Relaxed structures from a DFT study of these cases:
- the reaction SiMe2(NMe2)2 → SiMe2(NMe2)* + NMe2* (SiMe2(NMe2)2 = bis(dimethylamino)dimethylsilane) on a disordered RuO2 layer on Ru(0001), with 3.8 OH per nm² (a model of ruthenium's native oxide)
- the reaction O-H* + SiMe2(NMe2)2 → O-SiMe2(NMe2)* + HNMe2 (SiMe2(NMe2)2 = bis(dimethylamino)dimethylsilane) on a disordered RuO2 layer on Ru(0001), with 3.8 OH per nm² (a model of ruthenium's native oxide)
- the reaction SiMe2(NMe2)2 → SiC6H18N2(H)* (in which the surface's O-H bond parts, with what it took from the surface in brackets; SiMe2(NMe2)2 = bis(dimethylamino)dimethylsilane) on a disordered RuO2 layer on Ru(0001), with 3.8 OH per nm² (a model of ruthenium's native oxide)
- bis(dimethylamino)dimethylsilane adsorbed on a disordered RuO2 layer on Ru(0001), with 3.8 OH per nm² (a model of ruthenium's native oxide)

They can include metastable forms and reference structures, such as a clean host or a free molecule. Learned potentials proposed many of the starting structures, and made any amorphous part.

A slab (C6H24N2O35Ru91Si, net moment 3.9 μB), relaxed in r2SCAN+rVV10 with the first 25 atoms held:
159
Lattice="13.485 0 0 -6.7425 11.6784 0 0 0 30" pbc="T T F"
Ru 1.348 0.779 6
Ru 4.045 0.779 6
Ru 6.742 0.779 6
Ru 9.44 0.779 6
Ru 12.136 0.779 6
Ru 0 3.114 6
Ru 2.697 3.114 6
Ru 5.394 3.114 6
Ru 8.091 3.114 6
Ru 10.788 3.114 6
Ru -1.348 5.45 6
Ru 1.348 5.45 6
Ru 4.045 5.45 6
Ru 6.742 5.45 6
Ru 9.44 5.45 6
Ru -2.697 7.786 6
Ru 0 7.786 6
Ru 2.697 7.786 6
Ru 5.394 7.786 6
Ru 8.091 7.786 6
Ru -4.045 10.121 6
Ru -1.348 10.121 6
Ru 1.348 10.121 6
Ru 4.045 10.121 6
Ru 6.742 10.121 6
Ru 5.388 1.561 8.03
Ru 1.337 3.898 8.024
Ru 4.036 3.901 8.04
Ru 9.432 3.88 8.014
Ru -2.681 6.225 8.022
Ru -0.02 6.245 8.034
Ru 2.73 6.235 8.049
Ru -4.043 8.545 8.041
Ru -1.346 8.57 8.05
Ru 1.352 8.567 8.035
Ru 6.744 8.559 8.017
Ru -5.373 10.916 8.039
Ru -2.701 10.889 8.039
Ru 0.006 1.539 8.069
Ru 8.098 1.548 8.067
Ru 10.782 1.544 8.072
Ru 2.667 1.565 8.072
Ru -1.359 3.895 8.057
Ru 6.745 3.882 8.063
Ru 5.412 6.209 8.074
Ru 8.074 6.237 8.056
Ru 4.074 8.591 8.065
Ru -0.001 10.895 8.059
Ru 2.714 10.888 8.104
Ru 5.393 10.914 8.069
Ru 9.438 5.42 10.038
Ru 1.344 5.528 10.024
Ru 6.685 0.755 10.115
Ru 4.035 0.871 10.1
Ru 5.384 3.088 10.108
Ru 8.095 3.059 10.115
Ru 10.742 3.093 10.057
Ru -0.031 3.188 10.078
Ru 2.604 3.17 10.133
Ru -2.688 7.739 10.087
Ru 5.429 7.697 10.145
Ru -0.017 7.799 10.112
Ru 2.775 7.795 10.092
Ru 8.168 7.78 10.128
Ru 1.25 10.03 10.146
Ru -3.991 10.066 10.105
Ru 6.824 10.254 10.064
Ru 1.31 0.83 10.222
Ru 12.167 0.811 10.184
Ru 9.433 0.852 10.202
Ru -1.302 5.44 10.169
Ru 6.774 5.36 10.15
Ru 4.102 5.455 10.156
Ru -1.3 10.126 10.156
Ru 4.257 10.052 10.284
O 2.609 10.77 11.386
O -0.608 4.281 11.769
O -2.706 9.889 11.824
O 6.581 0.567 12.04
O 3.99 1.307 11.975
O 8.882 2.188 11.954
O 9.503 5.117 11.958
O 1.187 6.097 11.984
O 5.704 7.384 12.044
O 2.245 3.475 12.097
O 8.459 7.658 12.126
O 2.986 7.982 12.056
O 11.897 1.116 12.206
Ru 6.823 8.924 12.245
O 5.082 9.961 12.238
O 1.299 1.019 12.257
Ru 4.117 3.268 12.344
O 6.884 4.794 12.296
Ru -3.915 11.504 12.345
O 4.168 5.286 12.379
Ru 6.527 11.362 12.378
Ru 6.856 2.469 12.461
Ru -2.989 8.044 12.633
Ru -2.152 5.512 12.709
Ru -0.268 7.502 12.679
Ru 1.696 9.378 12.666
Ru -0.798 10.439 12.791
O -5.399 10.259 12.912
Ru 0.877 4.564 13.144
Ru 2.68 6.442 13.231
O 10.999 3.697 13.332
Ru 8.249 5.87 13.258
Ru 5.785 5.988 13.491
O 5.329 2.73 13.562
O -1.427 8.705 13.603
Ru 12.072 2.107 13.813
Ru 9.315 2.794 13.778
O -0.536 5.838 13.781
O -3.392 6.549 13.823
O 1.319 7.829 13.819
O 0.77 10.556 13.813
O -2.438 11.27 13.865
O 0.131 3.026 14.044
H 4.557 0.495 14.116
H 7.745 0.771 14.115
O 7.65 1.739 14.233
O 4.257 7.007 14.34
O 7.125 7.058 14.329
O 12.899 0.297 14.39
O 8.428 4.294 14.351
O 2.317 4.911 14.531
H 5.455 11.44 14.782
O 10.55 1.916 14.885
H 6.407 4.146 14.954
O 5.69 4.802 14.984
H 4.103 6.92 15.345
H 1.969 5.279 15.423
H -0.331 6.5 16.113
H 4.071 9.142 16.159
H 0.919 7.7 16.323
H -0.045 4.318 16.534
H 5.934 7.799 16.587
C 0.474 6.818 16.777
H 2.48 8.728 16.795
N 1.461 5.731 16.893
H 4.156 4.091 16.958
H 5.763 6.113 17.038
N 3.952 7.204 16.954
C 3.549 8.616 16.965
H 1.447 3.631 17.168
C 0.768 4.479 17.245
C 5.397 7.114 17.249
H 0.04 7.084 17.75
Si 2.937 6.046 17.82
H 3.803 9.105 17.914
C 3.879 4.457 17.951
H 0.337 4.507 18.255
H 5.623 7.392 18.287
H 3.299 3.688 18.464
H 4.799 4.601 18.521
H 1.943 7.693 19.405
C 2.486 6.749 19.489
H 1.856 6.055 20.052
H 3.382 6.936 20.087

A slab (C6H24N2O35Ru91Si, net moment 4.1 μB), relaxed in r2SCAN+rVV10 with the first 25 atoms held:
159
Lattice="13.485 0 0 -6.7425 11.6784 0 0 0 30" pbc="T T F"
Ru 1.348 0.779 6
Ru 4.045 0.779 6
Ru 6.742 0.779 6
Ru 9.44 0.779 6
Ru 12.136 0.779 6
Ru 0 3.114 6
Ru 2.697 3.114 6
Ru 5.394 3.114 6
Ru 8.091 3.114 6
Ru 10.788 3.114 6
Ru -1.348 5.45 6
Ru 1.348 5.45 6
Ru 4.045 5.45 6
Ru 6.742 5.45 6
Ru 9.44 5.45 6
Ru -2.697 7.786 6
Ru 0 7.786 6
Ru 2.697 7.786 6
Ru 5.394 7.786 6
Ru 8.091 7.786 6
Ru -4.045 10.121 6
Ru -1.348 10.121 6
Ru 1.348 10.121 6
Ru 4.045 10.121 6
Ru 6.742 10.121 6
Ru 5.388 1.56 8.036
Ru 1.336 3.899 8.026
Ru 4.034 3.899 8.04
Ru 9.432 3.878 8.015
Ru -2.68 6.225 8.024
Ru -0.018 6.244 8.032
Ru -4.045 8.544 8.04
Ru 1.355 8.567 8.034
Ru 6.745 8.56 8.017
Ru -5.387 10.919 8.029
Ru -2.697 10.888 8.036
Ru 0.001 1.542 8.069
Ru 8.1 1.544 8.064
Ru 10.781 1.543 8.076
Ru 2.668 1.568 8.065
Ru -1.362 3.895 8.058
Ru 6.746 3.882 8.06
Ru 2.731 6.234 8.053
Ru 5.41 6.207 8.076
Ru 8.074 6.236 8.055
Ru -1.344 8.57 8.053
Ru 4.073 8.59 8.067
Ru -0.001 10.89 8.06
Ru 2.713 10.889 8.104
Ru 5.393 10.911 8.071
Ru 9.441 5.419 10.037
Ru 1.346 5.526 10.03
Ru 6.685 0.752 10.112
Ru 4.027 0.87 10.088
Ru 8.083 3.048 10.111
Ru 5.408 3.087 10.109
Ru 10.741 3.094 10.06
Ru -0.034 3.188 10.075
Ru 2.591 3.163 10.139
Ru 6.774 5.361 10.147
Ru -2.686 7.734 10.087
Ru 5.43 7.695 10.146
Ru -0.01 7.796 10.117
Ru 2.774 7.79 10.096
Ru 8.166 7.775 10.128
Ru -4.007 10.077 10.084
Ru 6.827 10.253 10.066
Ru 1.327 0.817 10.189
Ru 12.165 0.81 10.183
Ru 9.433 0.85 10.204
Ru -1.307 5.438 10.17
Ru 4.103 5.451 10.163
Ru 1.249 10.023 10.153
Ru -1.311 10.119 10.169
Ru 4.257 10.051 10.292
O 2.607 10.76 11.394
O -0.581 4.26 11.778
O -2.796 9.834 11.754
O 6.558 0.606 12.047
O 3.99 1.318 11.957
O 8.875 2.178 11.961
O 9.507 5.108 11.955
O 1.199 6.078 12.001
O 2.233 3.464 12.11
O 5.69 7.396 12.051
O 8.462 7.645 12.124
O 2.973 7.958 12.065
O 11.922 1.097 12.206
Ru 6.836 8.918 12.244
O 5.097 9.963 12.241
O 1.359 0.964 12.26
Ru 4.106 3.277 12.327
O 6.886 4.814 12.286
O 4.159 5.293 12.412
Ru 6.556 11.35 12.385
Ru -3.846 11.481 12.436
Ru 6.855 2.505 12.458
Ru -2.986 8.024 12.634
Ru -2.144 5.49 12.712
Ru -0.252 7.481 12.65
Ru 1.679 9.378 12.679
Ru -0.853 10.535 12.839
O -5.382 10.24 12.943
Ru 0.856 4.545 13.162
O 10.993 3.67 13.315
Ru 8.26 5.869 13.257
Ru 2.669 6.454 13.255
O 5.329 2.769 13.544
Ru 5.796 6 13.488
O -1.407 8.714 13.549
Ru 12.058 2.087 13.815
Ru 9.302 2.787 13.777
O -0.54 5.83 13.793
O -3.376 6.519 13.831
O 1.288 7.833 13.828
O 0.749 10.594 13.797
O -2.432 11.212 13.764
H 7.721 0.787 14.109
O 0.122 3.006 14.055
O 7.627 1.752 14.251
O 7.145 7.061 14.333
O 12.891 0.278 14.414
O 8.428 4.296 14.363
O 4.284 6.992 14.437
O 2.255 4.934 14.642
H -4.107 8.986 14.621
H 2.479 2.319 14.825
H 5.426 11.415 14.759
O 10.535 1.911 14.888
H 4.129 0.638 15.038
H 6.493 4.253 15.02
O 5.705 4.822 15.003
H 1.752 0.732 15.175
H 4.224 6.564 15.304
H 1.778 5.315 15.392
C 2.374 1.534 15.573
H -2.669 8.761 15.637
C -3.75 8.876 15.664
H 7.388 10.159 15.671
H 4.534 2.967 15.778
N 3.722 1.012 15.929
H -4.202 7.955 16.047
H -0.943 10.435 16.006
C 4.597 2.104 16.44
H 5.629 1.76 16.46
H 1.9 1.959 16.458
N -4.15 10.014 16.463
C -5.594 10.083 16.64
C -1.318 10.58 17.023
Si -3.067 11.181 17.042
H 7.527 9.18 17.143
H -5.877 10.952 17.234
H 4.27 2.386 17.44
H -1.242 9.621 17.542
H -0.652 11.282 17.528
H 2.198 0.787 18.601
C 3.102 0.181 18.677
H 3.872 0.79 19.152
H -3.862 11.026 19.347

A slab (C6H24N2O35Ru91Si, net moment 2.7 μB), relaxed in r2SCAN+rVV10 with the first 25 atoms held:
159
Lattice="13.485 0 0 -6.7425 11.6784 0 0 0 30" pbc="T T F"
Ru 1.348 0.779 6
Ru 4.045 0.779 6
Ru 6.742 0.779 6
Ru 9.44 0.779 6
Ru 12.136 0.779 6
Ru 0 3.114 6
Ru 2.697 3.114 6
Ru 5.394 3.114 6
Ru 8.091 3.114 6
Ru 10.788 3.114 6
Ru -1.348 5.45 6
Ru 1.348 5.45 6
Ru 4.045 5.45 6
Ru 6.742 5.45 6
Ru 9.44 5.45 6
Ru -2.697 7.786 6
Ru 0 7.786 6
Ru 2.697 7.786 6
Ru 5.394 7.786 6
Ru 8.091 7.786 6
Ru -4.045 10.121 6
Ru -1.348 10.121 6
Ru 1.348 10.121 6
Ru 4.045 10.121 6
Ru 6.742 10.121 6
Ru 5.386 1.561 8.028
Ru 1.339 3.899 8.025
Ru 4.035 3.901 8.041
Ru 9.432 3.88 8.014
Ru -2.68 6.228 8.026
Ru -0.017 6.245 8.033
Ru -4.041 8.543 8.041
Ru 1.355 8.567 8.035
Ru 6.745 8.558 8.018
Ru -5.373 10.915 8.038
Ru -2.702 10.888 8.038
Ru 0.006 1.537 8.067
Ru 8.099 1.548 8.065
Ru 10.782 1.545 8.071
Ru 2.667 1.566 8.073
Ru -1.359 3.896 8.056
Ru 6.745 3.882 8.061
Ru 2.731 6.237 8.053
Ru 5.411 6.209 8.075
Ru 8.074 6.238 8.055
Ru -1.348 8.568 8.053
Ru 4.073 8.589 8.067
Ru -0.001 10.892 8.058
Ru 2.713 10.888 8.104
Ru 5.392 10.914 8.067
Ru 9.437 5.422 10.036
Ru 1.346 5.528 10.027
Ru 6.684 0.754 10.108
Ru 4.035 0.872 10.099
Ru 5.387 3.087 10.107
Ru 8.094 3.059 10.113
Ru 10.742 3.095 10.056
Ru -0.03 3.189 10.073
Ru 2.603 3.169 10.137
Ru 6.773 5.359 10.148
Ru -2.683 7.733 10.103
Ru 5.431 7.696 10.147
Ru -0.011 7.8 10.112
Ru 2.779 7.792 10.102
Ru 8.168 7.779 10.132
Ru 1.25 10.03 10.147
Ru -3.99 10.063 10.104
Ru 6.821 10.255 10.061
Ru 1.308 0.832 10.225
Ru 12.164 0.812 10.177
Ru 9.433 0.853 10.2
Ru -1.301 5.439 10.166
Ru 4.103 5.455 10.16
Ru -1.303 10.127 10.154
Ru 4.256 10.052 10.281
O 2.614 10.769 11.382
O -0.586 4.271 11.765
O -2.713 9.894 11.823
O 8.87 2.181 11.949
O 6.58 0.572 12.03
O 3.986 1.319 11.971
O 9.493 5.124 11.953
O 1.198 6.091 11.994
O 2.241 3.476 12.107
O 5.696 7.392 12.053
O 8.443 7.66 12.13
O 3.001 7.957 12.076
O 11.885 1.117 12.196
Ru 6.817 8.931 12.242
O 5.076 9.97 12.234
O 1.29 1.03 12.252
Ru 4.112 3.277 12.344
O 6.879 4.804 12.285
Ru -3.915 11.51 12.327
O 4.158 5.291 12.407
Ru 6.521 11.37 12.37
Ru 6.848 2.47 12.459
Ru -2.159 5.513 12.702
Ru -0.263 7.501 12.657
Ru -3.012 8.064 12.675
Ru 1.709 9.373 12.665
Ru -0.789 10.429 12.769
O -5.401 10.277 12.893
Ru 0.856 4.557 13.151
O 10.983 3.693 13.304
Ru 8.247 5.867 13.26
Ru 2.668 6.451 13.255
Ru 5.787 5.985 13.49
O 5.325 2.736 13.565
O -1.402 8.701 13.6
Ru 12.046 2.108 13.805
Ru 9.301 2.789 13.768
O -0.545 5.845 13.772
O -3.386 6.527 13.837
O 1.306 7.833 13.82
O 0.781 10.569 13.788
O -2.396 11.284 13.829
H 4.625 0.511 14.04
O 0.099 3.034 14.033
H 7.743 0.765 14.103
O 7.641 1.732 14.231
O 8.417 4.289 14.345
O 7.14 7.037 14.342
H -3.959 9.034 14.348
O 12.868 0.3 14.39
O 4.278 6.982 14.441
O 2.255 4.926 14.616
H 2.816 1.402 14.736
H 5.417 11.437 14.761
O 10.532 1.931 14.887
H 6.379 4.166 15.012
O 5.66 4.818 14.995
H 7.057 9.5 15.168
H 4.218 6.552 15.306
H 1.803 5.268 15.399
C -3.789 9.088 15.48
H 1.303 1.515 15.597
H -2.733 9.312 15.604
C 2.382 1.413 15.738
H -4.023 8.075 15.825
H -0.623 11.662 15.911
H 5.045 1.397 15.987
N -4.617 10.066 16.077
H 2.739 2.316 16.242
C 7.475 9.675 16.167
C 5.443 0.559 16.56
H 7.364 8.736 16.723
H 6.887 10.452 16.652
Si -4.036 11.578 16.769
N -2.359 11.406 17.087
H 6.053 0.98 17.37
H -1.17 9.683 17.373
C -1.867 10.332 17.924
H 0.696 0.307 18.21
H -2.69 9.709 18.278
C 1.758 0.108 18.372
H -1.332 10.721 18.8
H 2.17 0.963 18.913
H -4.904 10.91 19.018

A slab (C6H24N2O35Ru91Si, net moment 3.8 μB), relaxed in r2SCAN+rVV10 with the first 25 atoms held:
159
Lattice="13.485 0 0 -6.7425 11.6784 0 0 0 30" pbc="T T F"
Ru 1.348 0.779 6
Ru 4.045 0.779 6
Ru 6.742 0.779 6
Ru 9.44 0.779 6
Ru 12.136 0.779 6
Ru 0 3.114 6
Ru 2.697 3.114 6
Ru 5.394 3.114 6
Ru 8.091 3.114 6
Ru 10.788 3.114 6
Ru -1.348 5.45 6
Ru 1.348 5.45 6
Ru 4.045 5.45 6
Ru 6.742 5.45 6
Ru 9.44 5.45 6
Ru -2.697 7.786 6
Ru 0 7.786 6
Ru 2.697 7.786 6
Ru 5.394 7.786 6
Ru 8.091 7.786 6
Ru -4.045 10.121 6
Ru -1.348 10.121 6
Ru 1.348 10.121 6
Ru 4.045 10.121 6
Ru 6.742 10.121 6
Ru 5.386 1.561 8.028
Ru 1.339 3.899 8.026
Ru 4.035 3.901 8.041
Ru 9.433 3.88 8.014
Ru -2.68 6.226 8.024
Ru -0.017 6.244 8.034
Ru -4.042 8.544 8.041
Ru -1.347 8.568 8.05
Ru 1.355 8.567 8.036
Ru 6.745 8.558 8.018
Ru -5.373 10.916 8.038
Ru -2.702 10.889 8.037
Ru 0.007 1.537 8.068
Ru 8.099 1.548 8.065
Ru 10.782 1.545 8.071
Ru 2.665 1.565 8.073
Ru -1.359 3.896 8.057
Ru 6.745 3.883 8.062
Ru 2.73 6.236 8.054
Ru 5.411 6.208 8.076
Ru 8.074 6.237 8.055
Ru 4.073 8.589 8.067
Ru 0 10.894 8.058
Ru 2.714 10.888 8.103
Ru 5.392 10.914 8.067
Ru 9.439 5.421 10.036
Ru 1.346 5.528 10.03
Ru 6.684 0.756 10.106
Ru 4.035 0.872 10.098
Ru 5.389 3.087 10.107
Ru 8.095 3.059 10.113
Ru 10.742 3.094 10.057
Ru -0.031 3.189 10.074
Ru 2.602 3.169 10.139
Ru 6.774 5.36 10.149
Ru -2.687 7.738 10.092
Ru 5.431 7.696 10.146
Ru -0.014 7.799 10.112
Ru 2.777 7.792 10.101
Ru 8.167 7.782 10.128
Ru 1.251 10.03 10.147
Ru -3.986 10.063 10.107
Ru -1.3 10.128 10.149
Ru 6.823 10.253 10.062
Ru 1.306 0.833 10.233
Ru 12.163 0.811 10.178
Ru 9.433 0.852 10.2
Ru -1.301 5.439 10.167
Ru 4.102 5.455 10.161
Ru 4.256 10.051 10.281
O 2.614 10.769 11.382
O -0.583 4.274 11.769
O -2.717 9.896 11.822
O 8.869 2.186 11.95
O 6.582 0.577 12.03
O 3.984 1.318 11.971
O 9.497 5.125 11.955
O 1.195 6.095 11.999
O 5.699 7.392 12.049
O 2.241 3.479 12.112
O 8.455 7.665 12.127
O 3 7.959 12.073
O 11.884 1.111 12.199
Ru 6.821 8.929 12.247
O 5.078 9.965 12.234
O 1.284 1.037 12.257
Ru 4.113 3.28 12.34
O 6.879 4.806 12.291
Ru -3.924 11.514 12.335
O 4.159 5.294 12.411
Ru 6.521 11.367 12.372
Ru 6.847 2.478 12.46
Ru -3 8.055 12.642
Ru -2.156 5.515 12.705
Ru -0.267 7.502 12.667
Ru 1.708 9.374 12.665
Ru -0.789 10.435 12.764
O -5.404 10.272 12.912
Ru 0.854 4.561 13.157
O 10.986 3.686 13.295
Ru 8.248 5.875 13.258
Ru 2.667 6.457 13.257
Ru 5.789 5.993 13.492
O 5.321 2.739 13.565
O -1.414 8.708 13.591
Ru 12.049 2.104 13.807
Ru 9.3 2.795 13.769
O -0.545 5.843 13.785
O -3.389 6.543 13.826
O 1.305 7.837 13.823
O 0.777 10.568 13.789
O -2.369 11.293 13.847
H 4.641 0.533 14.017
O 0.105 3.03 14.039
H 7.741 0.772 14.107
O 7.636 1.739 14.236
O 8.423 4.299 14.349
O 7.137 7.06 14.332
O 12.859 0.277 14.395
O 4.279 6.989 14.44
H 2.714 1.249 14.575
O 2.235 4.957 14.642
H -3.755 9.269 14.718
H 5.387 11.424 14.742
O 10.533 1.936 14.887
H 6.399 4.183 15.012
O 5.67 4.824 15.001
H 4.218 6.563 15.308
H 1.76 5.333 15.396
H 2.537 2.724 15.523
C 2.411 1.637 15.566
H 1.353 1.407 15.674
C -4.1 9.06 15.754
H -5.171 9.249 15.782
H -1.48 9.93 15.808
H 5.187 1.149 15.901
H -3.923 7.994 15.929
H -6.297 11.177 16.449
N 3.189 1.084 16.649
H 4.574 2.655 16.575
C 4.554 1.568 16.699
C -1.962 9.597 16.734
N -3.388 9.86 16.715
H -1.78 8.52 16.827
C -5.881 11.188 17.457
Si -4.03 11.297 17.469
H -1.488 10.102 17.576
H 5.018 1.313 17.652
H 0.435 0.369 17.98
H 7.277 10.283 17.974
C -3.355 11.378 19.203
H -2.267 11.398 19.266
H 3.014 0.596 19.702
H -3.698 10.509 19.769

A slab (C6H24N2O35Ru91Si, net moment 4.2 μB), relaxed in r2SCAN+rVV10 with the first 25 atoms held:
159
Lattice="13.485 0 0 -6.7425 11.6784 0 0 0 30" pbc="T T F"
Ru 1.348 0.779 6
Ru 4.045 0.779 6
Ru 6.742 0.779 6
Ru 9.44 0.779 6
Ru 12.136 0.779 6
Ru 0 3.114 6
Ru 2.697 3.114 6
Ru 5.394 3.114 6
Ru 8.091 3.114 6
Ru 10.788 3.114 6
Ru -1.348 5.45 6
Ru 1.348 5.45 6
Ru 4.045 5.45 6
Ru 6.742 5.45 6
Ru 9.44 5.45 6
Ru -2.697 7.786 6
Ru 0 7.786 6
Ru 2.697 7.786 6
Ru 5.394 7.786 6
Ru 8.091 7.786 6
Ru -4.045 10.121 6
Ru -1.348 10.121 6
Ru 1.348 10.121 6
Ru 4.045 10.121 6
Ru 6.742 10.121 6
Ru 5.388 1.56 8.036
Ru 1.336 3.899 8.026
Ru 4.034 3.899 8.041
Ru 9.432 3.878 8.015
Ru -2.68 6.225 8.024
Ru -0.018 6.244 8.032
Ru -4.046 8.544 8.04
Ru 1.355 8.567 8.034
Ru 6.745 8.56 8.017
Ru -5.387 10.92 8.029
Ru -2.697 10.888 8.036
Ru 0.001 1.542 8.069
Ru 8.1 1.544 8.064
Ru 10.782 1.542 8.076
Ru 2.668 1.568 8.065
Ru -1.362 3.895 8.058
Ru 6.746 3.882 8.06
Ru 2.731 6.234 8.054
Ru 5.411 6.207 8.076
Ru 8.074 6.236 8.055
Ru -1.344 8.57 8.053
Ru 4.073 8.59 8.067
Ru -0.001 10.89 8.061
Ru 2.713 10.889 8.104
Ru 5.393 10.911 8.071
Ru 9.441 5.419 10.037
Ru 1.346 5.526 10.03
Ru 6.685 0.752 10.112
Ru 4.027 0.87 10.088
Ru 8.083 3.048 10.111
Ru 5.407 3.087 10.109
Ru 10.741 3.093 10.061
Ru -0.034 3.188 10.075
Ru 2.591 3.163 10.139
Ru 6.775 5.361 10.147
Ru -2.686 7.734 10.086
Ru 5.43 7.695 10.146
Ru -0.011 7.796 10.117
Ru 2.775 7.79 10.096
Ru 8.166 7.774 10.129
Ru -4.006 10.077 10.084
Ru 6.827 10.253 10.066
Ru 1.327 0.817 10.188
Ru 9.433 0.85 10.204
Ru 12.165 0.81 10.183
Ru -1.308 5.439 10.17
Ru 4.103 5.451 10.163
Ru 1.249 10.023 10.153
Ru -1.311 10.119 10.168
Ru 4.258 10.05 10.292
O 2.608 10.76 11.393
O -0.581 4.261 11.779
O -2.799 9.832 11.754
O 6.558 0.606 12.048
O 3.99 1.317 11.957
O 8.875 2.179 11.962
O 9.509 5.108 11.954
O 1.2 6.078 12.002
O 2.234 3.464 12.111
O 5.692 7.395 12.051
O 8.464 7.644 12.125
O 2.974 7.957 12.065
O 11.923 1.098 12.206
Ru 6.837 8.917 12.244
O 5.098 9.962 12.241
O 1.36 0.963 12.259
Ru 4.108 3.276 12.327
O 6.886 4.813 12.287
O 4.16 5.292 12.411
Ru 6.557 11.35 12.385
Ru -3.845 11.481 12.437
Ru 6.855 2.506 12.459
Ru -2.983 8.021 12.633
Ru -2.142 5.49 12.713
Ru -0.252 7.48 12.652
Ru 1.68 9.376 12.678
Ru -0.852 10.534 12.838
O -5.381 10.24 12.943
Ru 0.857 4.545 13.162
O 10.993 3.671 13.316
Ru 8.261 5.868 13.257
Ru 2.67 6.452 13.255
O 5.327 2.767 13.547
Ru 5.797 5.999 13.489
O -1.407 8.715 13.551
Ru 12.058 2.087 13.815
Ru 9.301 2.788 13.777
O -0.538 5.83 13.795
O -3.375 6.519 13.831
O 1.29 7.832 13.828
O 0.752 10.594 13.795
O -2.429 11.213 13.763
H 7.722 0.786 14.109
O 0.123 3.005 14.055
O 7.627 1.752 14.251
O 7.146 7.058 14.335
O 12.892 0.277 14.414
O 8.43 4.297 14.365
O 4.284 6.99 14.437
O 2.259 4.93 14.641
H -4.119 8.991 14.628
H 2.476 2.324 14.835
H 5.426 11.415 14.758
O 10.535 1.91 14.887
H 4.142 0.652 15.038
H 6.495 4.253 15.021
O 5.706 4.821 15.003
H 1.768 0.724 15.163
H 4.224 6.562 15.304
H 1.785 5.308 15.394
C 2.378 1.528 15.573
H -2.676 8.755 15.634
C -3.755 8.879 15.667
H 7.391 10.178 15.696
H 4.537 2.975 15.777
N 3.731 1.018 15.929
H -0.946 10.409 15.975
H -4.211 7.962 16.055
C 4.591 2.118 16.446
H 5.625 1.779 16.489
H 1.895 1.936 16.461
N -4.14 10.021 16.47
C -5.582 10.101 16.66
C -1.3 10.575 16.996
Si -3.046 11.182 17.038
H 7.537 9.202 17.169
H -5.853 10.974 17.254
H 4.245 2.405 17.439
H -1.218 9.628 17.533
H -0.621 11.285 17.473
H 2.256 0.806 18.619
C 3.149 0.181 18.682
H 3.935 0.772 19.154
H -3.827 11.026 19.348
